Relaxed point defects in Zn5Mg3Pt4O16 (P2)

Each is one defect in a periodic cell, named by the atoms that it adds and removes. Nearby atoms may have rearranged, and its site needn't be the most stable one. Unless it was free, the lattice is the bulk crystal's, which may come from another functional.

One interstitial Mg atom (Mg13O64Pt16Zn20, charge +2), loosely relaxed in r2SCAN:
113
Lattice="0 12.0089 0 -6.0161 6.0045 -8.5191 -6.0395 6.0045 8.5147" pbc="T T T"
O -6.102 13.529 -6.475
Pt -7.487 8.997 -6.39
Mg -7.44 12.005 -6.419
Pt -7.487 14.999 -6.395
Mg -7.45 17.976 -6.403
O -6.053 7.563 -6.284
O -5.977 10.373 -6.328
O -6.102 16.466 -6.296
Mg -4.419 8.726 -6.249
Zn -4.491 13.485 -5.357
Zn -5.505 7.243 -4.412
O -7.528 9.15 -4.372
O -7.55 11.921 -4.379
O -7.547 15.122 -4.37
Pt -9.009 16.56 -4.259
O -7.492 17.941 -4.328
O -4.545 9.123 -4.225
Mg -6.036 10.622 -4.23
O -4.478 11.908 -4.197
O -4.457 15.068 -4.153
Mg -6.006 16.425 -4.232
O -4.494 5.733 -4.083
Zn -7.521 13.494 -3.206
Zn -7.729 19.542 -3.189
O -5.888 7.491 -2.343
O -9.165 10.523 -2.278
O -3.096 4.408 -2.228
Pt -4.534 8.994 -2.171
O -5.913 10.466 -2.214
O -3.132 10.483 -2.249
O -5.921 16.409 -2.178
O -9.172 16.545 -2.232
Mg -4.53 5.882 -2.075
O -3.156 7.479 -2.054
Mg -4.561 11.994 -2.134
O -9.168 13.534 -2.06
O -5.918 13.502 -2.087
Pt -4.526 14.953 -2.128
O -3.112 13.472 -2.022
O -9.234 19.577 -2.05
Zn -1.473 4.467 -1.085
Zn -7.525 10.491 -1.107
Zn -1.482 10.484 -1.095
Zn -7.519 16.486 -1.088
O -4.505 8.839 -0.166
O -10.525 18.237 -0.209
O -4.467 6.061 -0.085
O -10.495 12.106 -0.1
O -4.433 12.05 -0.082
O -4.471 14.841 -0.111
O -10.516 20.952 -0.147
Zn -6.007 7.357 0.016
Pt -3.01 7.447 -0.024
Zn -6.009 13.34 -0.019
Pt -2.99 13.444 0.001
Pt -9.01 13.463 -0.044
O -10.514 14.903 -0.049
O -7.605 18.111 0.029
Pt -9.036 19.541 -0.043
O -1.479 2.826 0.115
O -1.544 6.057 0.063
O -7.507 8.865 0.075
O -1.555 8.883 0.101
O -7.596 12.059 0.055
O -1.537 12.055 0.094
O -7.525 14.86 0.079
Zn -10.608 16.754 0.841
Zn -10.545 10.532 1.088
Zn -4.512 10.469 1.066
Zn -4.524 16.465 1.059
O -2.873 7.504 2
O -8.899 13.539 1.982
O -2.856 13.52 2.032
O -8.895 19.524 1.977
O -6.115 7.531 2.075
Pt -7.478 9.007 2.108
Mg -7.494 12.007 2.126
O -6.118 13.545 2.058
Pt -7.474 15.005 2.095
Mg -7.485 18.01 2.089
O -2.853 4.484 2.187
O -8.896 10.483 2.23
O -6.108 10.478 2.18
O -2.87 10.487 2.235
O -9.026 16.406 2.187
O -6.129 16.5 2.164
Zn -4.5 7.517 3.175
Zn -4.522 13.527 3.177
O -7.499 9.129 4.123
O -7.545 15.156 4.121
O -7.6 17.915 4.14
Pt -3.018 4.555 4.218
Mg -6.015 10.581 4.232
O -7.567 11.888 4.173
Pt -9.048 16.545 4.242
Mg -6.036 16.595 4.219
O -4.486 5.921 4.288
Pt -9.013 10.481 4.257
O -4.467 11.93 4.295
O -4.524 15.176 4.323
O -4.483 9.168 4.373
Zn -7.576 13.5 5.26
Zn -7.543 19.508 5.283
Mg -4.569 6.025 6.339
O -5.922 10.5 6.305
Mg -4.631 12.067 6.306
Pt -4.592 15.07 6.35
O -5.954 16.54 6.275
O -5.916 7.559 6.377
Pt -4.546 9.036 6.38
O -5.974 13.608 6.38
Zn -6.067 7.33 8.377
Zn -6.084 13.479 8.449

One interstitial Mg atom (Mg13O64Pt16Zn20, charge +1, atomic moments summing to 0.9 μB), loosely relaxed in r2SCAN:
113
Lattice="0 12.0089 0 -6.0161 6.0045 -8.5191 -6.0395 6.0045 8.5147" pbc="T T T"
O -6.091 13.522 -6.477
Pt -7.482 9.011 -6.378
Mg -7.422 11.997 -6.418
Pt -7.473 14.991 -6.416
Mg -7.433 17.989 -6.397
O -5.988 10.407 -6.302
O -6.095 16.463 -6.296
O -6.076 7.559 -6.236
Mg -4.418 8.714 -6.233
Zn -4.49 13.482 -5.354
Zn -5.509 7.245 -4.387
O -7.534 9.16 -4.357
O -7.555 11.929 -4.368
O -7.546 15.115 -4.391
Pt -3.007 10.538 -4.258
O -7.462 17.949 -4.311
O -4.546 9.121 -4.205
Mg -6.039 10.629 -4.223
O -4.473 11.91 -4.183
O -4.46 15.069 -4.154
Mg -6.013 16.427 -4.23
O -4.496 5.728 -4.077
Zn -7.561 13.5 -3.184
Zn -7.721 19.533 -3.179
O -5.885 7.494 -2.312
O -9.176 10.526 -2.271
O -9.178 16.535 -2.29
O -3.102 4.407 -2.234
Pt -4.537 8.994 -2.155
O -5.908 10.47 -2.204
O -3.13 10.487 -2.238
O -5.93 16.411 -2.173
Mg -4.532 5.88 -2.072
O -3.157 7.478 -2.061
Mg -4.561 12 -2.125
O -5.927 13.506 -2.091
Pt -4.535 14.955 -2.13
O -9.241 19.566 -2.057
O -9.179 13.54 -2.016
O -3.118 13.479 -2.022
Zn -1.464 4.47 -1.103
Zn -7.53 10.497 -1.11
Zn -1.472 10.522 -1.081
Zn -7.564 16.471 -1.113
O -4.495 8.837 -0.158
O -10.529 18.221 -0.215
O -10.519 20.941 -0.152
O -4.456 6.061 -0.084
O -10.496 12.098 -0.084
O -4.432 12.06 -0.076
O -4.48 14.847 -0.11
Zn -6.011 7.339 0.013
Pt -2.996 7.444 -0.028
O -7.587 12.064 0.032
Zn -6.019 13.346 -0.024
Pt -9.023 13.467 0.001
Pt -2.989 13.454 0.007
O -7.619 18.094 0.02
Pt -9.042 19.527 -0.05
O -1.497 2.852 0.126
O -1.54 6.054 0.057
O -7.518 8.857 0.055
O -1.54 8.883 0.08
O -1.511 12.093 0.099
O -7.539 14.87 0.101
O -10.529 14.839 0.28
Zn -10.572 16.721 0.816
Zn -10.542 10.53 1.083
Zn -4.506 10.47 1.074
Zn -4.526 16.468 1.06
O -2.846 7.486 1.98
O -8.872 13.52 2.03
O -2.856 13.525 2.034
O -8.899 19.514 1.972
O -6.125 7.51 2.052
Pt -7.48 8.996 2.085
O -6.134 10.486 2.131
Mg -7.49 12.001 2.111
O -6.116 13.55 2.057
Pt -7.472 15.008 2.112
Mg -7.495 18.003 2.087
O -2.857 4.494 2.196
O -8.896 10.477 2.223
O -2.836 10.499 2.183
O -9.013 16.42 2.229
O -6.127 16.507 2.168
Zn -4.484 7.524 3.145
Zn -4.518 13.534 3.171
O -7.504 9.119 4.102
O -4.464 9.215 4.106
O -7.538 15.153 4.141
O -7.605 17.911 4.142
Pt -3.025 4.567 4.228
Mg -5.993 10.554 4.2
Pt -2.988 10.558 4.207
O -7.557 11.874 4.157
Mg -6.033 16.605 4.223
O -4.49 5.933 4.287
Pt -9.01 10.479 4.253
O -4.459 11.934 4.263
O -4.527 15.182 4.32
Zn -7.569 13.477 5.253
Zn -7.54 19.508 5.287
Pt -4.576 9.028 6.349
O -5.955 10.509 6.259
Mg -4.633 12.032 6.284
Pt -4.596 15.067 6.344
O -5.951 16.542 6.277
Mg -4.577 6.049 6.351
O -5.954 7.536 6.392
O -5.966 13.594 6.371
Zn -6.029 7.405 8.399
Zn -6.08 13.463 8.441

One interstitial Zn atom (Mg12O64Pt16Zn21, charge +2), loosely relaxed in r2SCAN:
113
Lattice="0 12.0089 0 -6.0161 6.0045 -8.5191 -6.0395 6.0045 8.5147" pbc="T T T"
Zn -4.774 9.398 -6.679
O -6.117 13.577 -6.453
O -6.011 7.685 -6.45
Mg -7.481 12.055 -6.383
Pt -7.484 15.05 -6.386
Mg -7.442 18.043 -6.373
O -6.095 16.523 -6.323
O -6.208 10.513 -6.234
Zn -4.502 13.502 -5.349
Zn -4.426 7.387 -5.169
O -7.524 15.188 -4.357
O -7.588 9.183 -4.335
O -7.598 11.968 -4.327
Pt -9.016 16.593 -4.262
Mg -5.988 16.557 -4.286
O -7.521 17.947 -4.33
O -4.532 9.158 -4.191
Mg -6.09 10.635 -4.189
Pt -3.027 10.561 -4.246
O -4.502 11.926 -4.183
O -4.455 15.128 -4.166
O -4.459 5.854 -4.137
Zn -7.534 7.535 -3.199
Zn -7.516 13.545 -3.206
O -5.835 16.487 -2.258
O -3.092 4.472 -2.228
O -5.93 10.497 -2.183
O -3.15 10.513 -2.249
O -9.184 10.558 -2.235
O -9.15 16.555 -2.207
Mg -4.53 6.001 -2.108
O -5.921 7.535 -2.075
Pt -4.558 9.02 -2.133
Mg -4.58 12.027 -2.128
O -5.92 13.57 -2.069
Pt -4.501 15.002 -2.144
O -9.179 19.608 -2.062
O -3.152 7.529 -2.03
O -3.124 13.504 -2.015
O -9.157 13.563 -2.032
Zn -7.37 16.425 -1.232
Zn -1.46 4.506 -1.057
Zn -7.537 10.512 -1.085
Zn -1.506 10.498 -1.076
O -10.505 18.221 -0.173
Zn -0.054 1.329 -0.074
O -4.476 6.085 -0.071
O -4.486 8.901 -0.127
O -10.494 12.136 -0.083
O -4.447 12.079 -0.082
O -4.483 14.884 -0.119
O -10.376 15.019 -0.091
O -10.491 20.97 -0.131
Zn -6.019 7.4 -0.013
Zn -0.031 7.425 -0.004
Pt -3.019 7.484 -0.002
Zn -6.007 13.37 -0.001
Pt -9.015 13.484 -0.019
Pt -3.009 13.472 0.01
Pt -9.039 19.574 -0.045
O -1.518 2.874 0.14
O -1.575 6.087 0.089
O -7.512 8.899 0.105
O -1.545 8.897 0.115
O -7.6 12.084 0.083
O -1.571 12.069 0.107
O -7.566 14.929 0.109
O -7.715 17.996 0.071
Zn -9.392 16.773 0.245
Zn -10.528 10.541 1.083
Zn -4.51 10.508 1.081
Zn -4.551 16.502 1.067
O -6.116 7.559 2.046
O -2.878 7.557 2.022
O -2.881 13.513 2.031
O -8.93 13.556 2.024
O -8.899 19.549 1.988
Pt -7.481 9.034 2.121
Mg -7.458 12.022 2.135
O -6.115 13.573 2.068
Pt -7.487 15.016 2.147
Pt -1.542 3.033 2.165
O -2.931 4.504 2.245
O -8.888 10.521 2.24
O -6.106 10.499 2.2
O -2.872 10.534 2.249
O -8.998 16.418 2.208
O -6.15 16.509 2.203
Mg -7.447 18.071 2.163
Zn -4.508 7.54 3.179
Zn -4.514 13.555 3.198
O -7.508 9.155 4.146
Mg -6.022 10.606 4.247
O -7.566 11.94 4.182
O -7.56 15.167 4.159
O -7.601 17.94 4.18
Pt -3.055 4.593 4.265
O -4.526 5.965 4.321
Pt -9.008 10.527 4.267
O -4.484 11.952 4.304
Mg -6.05 16.614 4.267
O -4.504 9.182 4.368
O -4.546 15.199 4.352
Zn -7.548 7.527 5.312
Zn -7.553 13.524 5.323
O -5.917 10.528 6.303
Mg -4.625 12.115 6.307
O -5.958 16.55 6.317
Mg -4.586 6.053 6.367
O -5.929 7.599 6.437
Pt -4.547 9.057 6.366
O -5.961 13.621 6.433
Pt -4.58 15.083 6.374

One interstitial Zn atom (Mg12O64Pt16Zn21, charge +1, atomic moments summing to 0.9 μB), loosely relaxed in r2SCAN:
113
Lattice="0 12.0089 0 -6.0161 6.0045 -8.5191 -6.0395 6.0045 8.5147" pbc="T T T"
Zn -4.774 9.448 -6.576
O -6.11 13.564 -6.458
O -6.041 7.674 -6.394
Mg -7.488 12.061 -6.373
Pt -7.473 15.044 -6.402
Mg -7.417 18.056 -6.368
Pt -7.564 9.048 -6.327
O -6.086 16.515 -6.324
O -6.229 10.534 -6.183
Zn -4.504 13.5 -5.343
Zn -4.415 7.383 -5.178
O -7.52 15.184 -4.375
O -7.596 9.192 -4.31
O -7.61 11.985 -4.306
Mg -5.991 16.559 -4.285
O -7.495 17.955 -4.323
O -4.526 9.165 -4.19
Pt -3.013 10.566 -4.224
Mg -6.1 10.653 -4.159
O -4.494 11.93 -4.168
O -4.459 15.127 -4.163
O -4.454 5.849 -4.14
Zn -7.535 7.525 -3.199
Zn -7.562 13.565 -3.176
O -9.162 16.547 -2.264
O -5.844 16.485 -2.254
O -3.097 4.47 -2.235
O -5.925 10.497 -2.166
O -3.148 10.515 -2.224
O -9.196 10.564 -2.227
Mg -4.532 5.998 -2.116
O -5.918 7.533 -2.075
Pt -4.553 9.02 -2.133
Mg -4.577 12.03 -2.113
O -5.926 13.57 -2.073
Pt -4.507 15.001 -2.139
O -9.186 19.595 -2.069
O -3.149 7.525 -2.046
O -3.129 13.508 -2.011
O -9.172 13.568 -1.986
Zn -7.418 16.414 -1.273
Zn -1.45 4.503 -1.075
Zn -7.546 10.51 -1.082
Zn -1.496 10.52 -1.06
O -10.504 18.197 -0.186
O -4.469 6.081 -0.081
O -4.482 8.89 -0.131
O -10.496 12.144 -0.051
O -4.439 12.085 -0.073
O -4.484 14.886 -0.115
Pt -9.048 19.55 -0.053
O -10.494 20.958 -0.134
Zn -6.03 7.379 -0.022
Zn -0.026 7.4 -0.016
Pt -3.009 7.476 -0.014
Zn -6.01 13.37 -0.004
Pt -9.01 13.489 0.022
Pt -3 13.479 0.013
O -1.571 6.076 0.089
O -7.526 8.885 0.087
O -1.533 8.89 0.098
O -7.584 12.075 0.068
O -1.545 12.096 0.112
O -7.552 14.927 0.121
O -10.354 14.988 0.133
O -7.734 17.972 0.056
O -1.522 2.892 0.164
Zn -9.422 16.718 0.233
Zn -10.528 10.537 1.077
Zn -4.501 10.5 1.083
Zn -4.55 16.506 1.066
O -6.135 7.537 2.015
O -2.867 7.548 1.998
O -2.875 13.519 2.034
O -8.908 19.54 1.982
Pt -7.489 9.024 2.103
Mg -7.452 12.017 2.12
O -8.89 13.533 2.069
O -6.112 13.575 2.067
O -8.889 10.516 2.231
O -6.126 10.501 2.152
O -2.839 10.548 2.201
Pt -7.478 15.025 2.158
O -8.957 16.462 2.245
O -6.141 16.519 2.207
Mg -7.467 18.058 2.157
O -2.937 4.519 2.253
Zn -4.508 7.549 3.151
Zn -4.511 13.562 3.194
O -7.511 9.145 4.125
O -4.477 9.228 4.125
Mg -5.998 10.578 4.212
Pt -2.996 10.59 4.211
O -7.558 11.928 4.166
O -7.545 15.176 4.173
O -7.596 17.951 4.186
Pt -3.063 4.605 4.275
O -4.527 5.98 4.324
Pt -9.001 10.521 4.257
O -4.479 11.956 4.273
Mg -6.045 16.632 4.273
O -4.55 15.207 4.351
Zn -7.548 7.537 5.32
Zn -7.542 13.508 5.307
Pt -4.592 9.044 6.339
O -5.961 10.54 6.257
Mg -4.628 12.078 6.284
O -5.952 16.55 6.323
Mg -4.598 6.079 6.385
O -5.953 13.608 6.423
Pt -4.582 15.078 6.372
O -5.977 7.569 6.458
Zn -6.061 7.406 8.459

One interstitial Pt atom (Mg12O64Pt17Zn20, charge +4), loosely relaxed in r2SCAN:
113
Lattice="0 12.0089 0 -6.0161 6.0045 -8.5191 -6.0395 6.0045 8.5147" pbc="T T T"
Mg -7.469 12.047 -6.383
O -6.133 13.586 -6.427
Pt -7.512 15.039 -6.381
O -6.19 7.522 -6.29
O -6.117 10.525 -6.343
O -6.142 16.535 -6.309
Zn -4.406 6.69 -6.23
Zn -4.513 13.513 -5.325
O -4.646 5.969 -4.374
O -7.382 9.148 -4.442
O -7.571 15.168 -4.354
Pt -6.035 7.584 -4.257
Mg -6.022 10.704 -4.265
O -7.582 11.935 -4.333
Mg -6.019 16.448 -4.263
Pt -9.037 16.607 -4.253
Pt -9.03 10.539 -4.238
O -4.462 11.933 -4.194
O -4.469 15.166 -4.168
O -4.668 9.144 -4.084
O -7.394 17.976 -4.119
Zn -7.53 13.512 -3.201
O -3.119 4.523 -2.254
Zn -7.635 18.649 -2.255
O -5.865 7.534 -2.231
O -9.183 10.505 -2.215
O -5.926 10.526 -2.183
O -3.15 10.52 -2.247
O -5.901 16.534 -2.213
O -9.143 16.57 -2.222
Pt -4.533 9.083 -2.08
Mg -4.576 12.046 -2.143
O -9.181 13.536 -2.054
O -5.913 13.588 -2.096
Pt -4.532 15.037 -2.14
Mg -4.49 5.979 -2.04
O -3.157 7.551 -2.02
O -3.149 13.544 -2.036
O -9.287 19.511 -1.963
Zn -1.48 4.534 -1.094
Zn -7.521 10.49 -1.079
Zn -1.494 10.488 -1.094
Zn -7.479 16.332 -1.077
O -4.488 8.902 -0.073
O -4.434 12.08 -0.093
O -10.527 14.867 -0.137
O -4.488 14.904 -0.125
O -10.519 18.094 -0.057
O -7.555 18.16 -0.137
O -10.577 20.853 -0.1
O -4.488 6.118 -0.042
Zn -0.042 7.364 0.009
Pt -3.011 7.491 0.009
O -7.566 12.082 0.048
O -1.54 12.122 0.023
Zn -5.986 13.362 -0.013
Pt -8.994 13.484 -0.038
Pt -3.02 13.494 -0.019
Pt -9.088 19.492 0.032
O -1.54 2.895 0.069
O -1.595 6.078 0.087
O -7.552 8.861 0.131
O -1.543 8.9 0.122
O -10.532 12.161 0.131
O -7.5 14.84 0.093
Zn -5.954 7.452 0.199
Zn -4.547 10.538 1.091
Zn -10.56 16.501 1.066
Zn -4.531 16.499 1.082
Zn -10.595 22.358 1.069
O -2.879 7.542 2.029
Mg -1.533 11.978 2.01
O -8.788 13.502 1.956
O -2.869 13.554 2.013
O -8.9 19.54 2.048
Pt -1.493 3.077 2.077
Mg -7.385 12.028 2.103
O -6.08 13.583 2.063
Pt -7.461 15.035 2.116
Mg -7.505 18.025 2.133
O -2.876 4.518 2.24
O -6.166 7.556 2.193
Pt -7.524 9.041 2.153
O -6.121 10.484 2.224
O -8.931 10.561 2.214
O -8.899 16.507 2.205
O -6.134 16.533 2.19
O -2.906 10.533 2.25
Zn -4.472 7.523 3.214
Zn -4.502 13.555 3.202
O -7.545 15.173 4.128
O -7.597 9.219 4.169
Pt -9.04 10.597 4.246
O -7.578 11.967 4.168
Pt -9.053 16.544 4.227
O -7.615 17.906 4.196
O -4.451 5.899 4.313
O -4.463 9.222 4.341
Mg -6.03 10.64 4.256
O -4.485 11.97 4.343
Mg -6.032 16.588 4.254
O -4.521 15.173 4.384
Zn -7.561 13.554 5.307
Zn -7.594 19.53 5.297
O -5.898 7.56 6.314
O -5.942 10.489 6.29
O -5.93 16.533 6.318
Mg -4.561 6.017 6.375
Pt -4.538 9.045 6.359
Mg -4.681 12.035 6.408
Pt -4.601 15.037 6.395
O -5.986 13.588 6.451
Zn -6.111 7.456 8.306

One interstitial Pt atom (Mg12O64Pt17Zn20, charge +2), loosely relaxed in r2SCAN:
113
Lattice="0 12.0089 0 -6.0161 6.0045 -8.5191 -6.0395 6.0045 8.5147" pbc="T T T"
Zn -6.016 7.335 -8.514
O -6.171 13.503 -6.534
O -6.112 7.561 -6.446
Pt -7.505 9.016 -6.399
O -6.14 10.528 -6.357
O -6.136 16.455 -6.356
Mg -7.458 18.016 -6.396
Zn -4.505 13.486 -5.357
Zn -4.504 7.497 -5.317
O -7.53 9.163 -4.383
O -7.545 15.128 -4.389
O -7.551 17.908 -4.361
Pt -3.026 4.536 -4.277
O -7.572 11.925 -4.311
Mg -6.033 16.554 -4.29
O -4.509 5.894 -4.223
O -4.51 9.159 -4.185
Pt -9.041 10.547 -4.25
Mg -6.032 10.591 -4.245
O -4.482 11.91 -4.216
O -4.527 15.13 -4.204
Zn -7.483 7.505 -3.258
Zn -7.555 13.519 -3.182
O -3.224 4.481 -2.281
O -9.125 16.484 -2.272
Mg -4.636 5.993 -2.16
Pt -4.554 9.007 -2.155
O -9.148 10.536 -2.231
O -5.928 10.472 -2.216
O -3.168 10.511 -2.246
Pt -4.59 14.985 -2.167
O -5.961 16.453 -2.241
Mg -10.432 18.072 -2.236
O -5.928 7.55 -2.092
Mg -4.595 12.007 -2.145
O -5.95 13.519 -2.089
Pt -10.505 21.047 -2.14
O -3.167 7.482 -2.037
O -9.199 13.541 -2.033
O -3.158 13.508 -2.032
O -9.084 19.566 -2.039
Zn -1.683 4.2 -1.219
Zn -1.541 10.584 -1.151
Zn -7.504 10.499 -1.072
Zn -7.516 16.48 -1.062
O -10.071 17.77 -0.181
O -4.528 6.047 -0.1
O -4.492 8.884 -0.141
O -10.479 12.075 -0.088
O -4.477 12.058 -0.094
O -10.523 14.83 -0.096
O -4.508 14.862 -0.143
O -10.351 20.98 -0.106
Zn -6.025 7.404 -0.002
Pt -3.092 7.424 -0.013
Zn -6.029 13.366 -0.003
Pt -3.032 13.447 -0.005
Pt -9.026 13.456 -0.001
Pt -8.963 19.449 -0.002
O -1.535 2.807 0.109
O -7.558 8.893 0.135
O -1.706 8.96 0.087
O -7.584 12.065 0.088
O -1.578 12.068 0.082
O -7.549 14.868 0.134
O -7.527 18.067 0.09
O -1.969 5.754 0.163
Zn -4.55 10.491 1.066
Zn -10.511 10.584 1.138
Zn -4.543 16.473 1.057
Zn -10.42 16.224 1.249
O -2.963 7.536 2.024
O -8.899 13.514 2.024
O -2.867 13.519 2.025
O -8.888 19.498 2.022
O -6.124 7.555 2.088
Pt -7.498 9.011 2.148
Pt -1.543 9.013 2.118
Mg -7.46 12.011 2.139
O -6.11 13.526 2.085
Mg -7.425 18.01 2.148
Mg -1.609 6.03 2.22
O -8.885 10.514 2.238
O -6.123 10.475 2.215
O -2.898 10.507 2.221
Pt -7.469 14.993 2.156
O -6.1 16.461 2.229
O -2.933 4.461 2.264
O -8.84 16.498 2.269
Zn -4.564 7.521 3.248
Zn -4.503 13.521 3.178
O -7.54 9.163 4.183
Pt -3.01 10.537 4.24
Mg -6.027 10.599 4.25
O -7.578 11.909 4.21
O -7.53 15.143 4.19
O -7.551 17.912 4.209
O -4.501 5.912 4.348
O -4.48 11.919 4.304
Pt -9.032 16.55 4.268
Mg -6.022 16.568 4.274
O -4.536 9.171 4.396
O -4.508 15.144 4.372
Zn -7.551 13.499 5.335
Zn -7.55 19.508 5.313
O -5.917 16.475 6.339
Mg -4.598 6.025 6.386
Pt -4.556 9.038 6.418
O -5.922 10.568 6.425
O -5.949 7.579 6.455
O -5.873 13.547 6.468
Pt -6.031 11.749 8.491
Zn -6.041 14.127 8.483

One interstitial Pt atom (Mg12O64Pt17Zn20, charge +3, atomic moments summing to 1 μB), loosely relaxed in r2SCAN:
113
Lattice="0 12.0089 0 -6.0161 6.0045 -8.5191 -6.0395 6.0045 8.5147" pbc="T T T"
Mg -7.469 12.054 -6.385
O -6.127 13.586 -6.438
Pt -7.513 15.035 -6.382
O -6.198 7.539 -6.285
O -6.122 10.535 -6.341
O -6.139 16.529 -6.308
Zn -4.406 6.694 -6.16
Zn -4.508 13.515 -5.337
O -7.444 9.21 -4.434
O -7.57 15.148 -4.354
O -4.583 5.911 -4.339
Pt -6.029 7.597 -4.258
Mg -6.019 10.701 -4.263
O -7.581 11.952 -4.336
Mg -6.022 16.45 -4.262
Pt -9.037 10.565 -4.244
O -4.46 11.955 -4.19
O -4.472 15.15 -4.168
O -7.464 17.915 -4.173
O -4.593 9.21 -4.092
Zn -7.534 13.512 -3.188
O -3.116 4.512 -2.256
Zn -7.634 18.675 -2.341
O -5.851 7.545 -2.234
O -9.186 10.515 -2.217
O -5.919 10.536 -2.185
O -3.138 10.545 -2.239
O -9.157 16.544 -2.219
O -5.904 16.53 -2.214
Mg -4.482 5.985 -2.081
Pt -4.519 9.095 -2.092
Mg -4.573 12.055 -2.14
O -5.917 13.587 -2.083
Pt -4.53 15.035 -2.14
O -3.145 7.559 -2.027
O -9.186 13.53 -2.04
O -3.141 13.545 -2.029
O -9.288 19.505 -1.978
Zn -1.487 4.524 -1.089
Zn -7.52 10.495 -1.09
Zn -1.493 10.503 -1.077
Zn -7.49 16.344 -1.081
O -7.554 18.164 -0.167
O -4.481 6.113 -0.072
O -4.491 8.896 -0.08
O -4.437 12.083 -0.086
O -10.521 14.869 -0.117
O -4.485 14.905 -0.124
O -10.517 18.088 -0.063
O -10.576 20.854 -0.104
Zn -0.039 7.365 0
Pt -3.01 7.492 0.002
Zn -5.988 13.367 -0.003
Pt -8.998 13.483 -0.025
Pt -3.016 13.496 -0.008
Pt -9.085 19.49 0.014
O -1.534 2.89 0.074
O -1.59 6.079 0.082
O -7.561 8.866 0.109
O -1.543 8.902 0.121
O -7.566 12.081 0.054
O -1.547 12.116 0.066
O -7.506 14.846 0.097
Zn -5.957 7.449 0.156
O -10.529 12.16 0.153
Zn -4.539 10.528 1.085
Zn -10.559 16.503 1.078
Zn -4.53 16.51 1.071
Zn -10.591 22.36 1.073
O -2.886 7.542 2.024
O -8.792 13.501 1.967
O -2.881 13.563 2.023
O -8.896 19.537 2.03
Pt -1.506 3.09 2.086
O -6.156 7.552 2.146
Pt -7.513 9.032 2.137
Mg -7.386 12.021 2.109
Mg -1.544 11.986 2.072
O -6.084 13.582 2.072
Pt -7.465 15.039 2.123
Mg -7.495 18.031 2.133
O -2.886 4.541 2.234
O -8.924 10.542 2.212
O -6.117 10.48 2.213
O -8.895 16.521 2.208
O -6.132 16.533 2.18
O -2.911 10.517 2.253
Zn -4.494 7.52 3.213
Zn -4.506 13.544 3.222
O -7.539 15.184 4.135
O -7.558 9.187 4.156
Pt -9.03 10.563 4.24
O -7.572 11.946 4.165
Pt -9.044 16.571 4.236
O -7.58 17.933 4.183
O -4.482 5.921 4.326
Mg -6.033 10.613 4.255
Pt -3.036 10.562 4.272
O -4.494 11.945 4.345
Mg -6.032 16.603 4.254
O -4.51 9.185 4.354
O -4.525 15.183 4.377
Zn -7.558 13.545 5.289
Zn -7.573 19.53 5.296
O -5.948 10.48 6.299
O -5.932 16.532 6.327
Mg -4.571 6.022 6.376
O -5.911 7.551 6.361
Pt -4.552 9.031 6.375
Mg -4.68 12.023 6.401
O -5.982 13.585 6.441
Pt -4.599 15.038 6.389
Zn -6.108 7.446 8.35

One interstitial Pt atom (Mg12O64Pt17Zn20, charge +1, atomic moments summing to 0.9 μB), loosely relaxed in r2SCAN:
113
Lattice="0 12.0089 0 -6.0161 6.0045 -8.5191 -6.0395 6.0045 8.5147" pbc="T T T"
O -6.114 7.546 -6.435
Pt -7.508 8.998 -6.371
O -6.17 13.564 -6.44
Mg -7.467 18.019 -6.394
O -6.131 10.461 -6.258
Mg -7.561 12.029 -6.296
O -6.137 16.474 -6.337
Zn -4.508 7.5 -5.309
Zn -4.509 13.497 -5.344
O -7.539 9.148 -4.354
O -7.546 15.145 -4.371
O -7.558 17.916 -4.353
Pt -3.022 4.539 -4.272
O -7.563 11.921 -4.296
Mg -6.032 16.568 -4.274
O -4.501 5.902 -4.203
O -4.5 9.151 -4.167
Pt -9.034 10.548 -4.24
Mg -6.028 10.578 -4.223
O -4.48 11.914 -4.204
O -4.522 15.142 -4.185
Zn -7.495 7.498 -3.227
Zn -7.547 13.52 -3.184
O -3.197 4.482 -2.268
O -9.14 16.472 -2.288
O -9.14 10.54 -2.221
O -5.919 10.476 -2.201
O -3.156 10.513 -2.243
Pt -4.579 14.996 -2.154
O -5.955 16.464 -2.224
Pt -10.511 21.049 -2.153
Mg -4.616 5.995 -2.141
O -5.919 7.55 -2.085
Pt -4.545 9.009 -2.142
Mg -4.587 12.014 -2.144
O -5.941 13.53 -2.086
O -9.112 19.548 -2.051
O -3.16 7.487 -2.023
O -9.175 13.513 -2.026
O -3.15 13.518 -2.035
Zn -1.604 4.22 -1.232
Zn -7.504 10.506 -1.067
Zn -1.526 10.573 -1.139
Zn -7.543 16.485 -1.074
O -10.07 17.771 -0.209
O -4.526 6.056 -0.084
O -4.495 8.896 -0.129
O -10.486 12.074 -0.085
O -4.478 12.066 -0.1
O -10.521 14.826 -0.125
O -4.503 14.867 -0.131
O -10.366 20.975 -0.117
Zn 0 1.349 0.001
Zn -6.026 7.411 -0.001
Pt -3.083 7.429 0.007
Zn -6.03 13.373 -0.003
Pt -9.03 13.454 -0.002
Pt -3.028 13.451 -0.006
Pt -8.97 19.444 -0.019
O -1.537 2.812 0.124
O -7.559 8.901 0.125
O -1.69 8.962 0.105
O -7.582 12.069 0.094
O -1.572 12.072 0.079
O -7.557 14.87 0.123
O -7.528 18.071 0.075
O -1.976 5.759 0.192
Zn -4.55 10.503 1.062
Zn -10.528 10.572 1.131
Zn -4.517 16.482 1.068
Zn -10.473 16.237 1.236
O -2.938 7.53 2.038
O -8.908 13.521 2.027
O -2.885 13.507 2.018
O -8.895 19.5 2.011
O -6.135 7.551 2.082
Pt -7.508 9.012 2.137
Pt -1.54 9.03 2.14
Mg -7.469 12.016 2.138
O -6.119 13.534 2.081
Pt -7.48 15.001 2.146
Mg -7.443 18.007 2.132
O -8.899 10.515 2.236
O -6.134 10.478 2.198
O -2.911 10.529 2.212
O -6.104 16.467 2.215
O -2.916 4.459 2.279
O -8.864 16.496 2.259
Zn -4.554 7.502 3.218
Zn -4.511 13.523 3.176
O -7.552 9.152 4.165
Pt -3.02 10.544 4.232
Mg -6.03 10.581 4.222
O -7.578 11.913 4.196
O -7.535 15.148 4.176
O -7.557 17.915 4.193
O -4.496 5.912 4.342
O -4.49 11.918 4.286
Pt -9.035 16.55 4.264
Mg -6.024 16.574 4.264
O -4.52 9.151 4.353
O -4.509 15.152 4.36
Zn -7.548 13.502 5.329
Zn -7.547 19.509 5.304
O -5.925 10.474 6.275
Mg -4.484 12.044 6.28
O -5.918 16.482 6.327
Mg -4.589 6.016 6.386
O -5.944 7.553 6.435
Pt -4.55 9.005 6.371
O -5.882 13.58 6.412
Pt -6.035 11.748 8.496
Zn -6.04 14.085 8.5
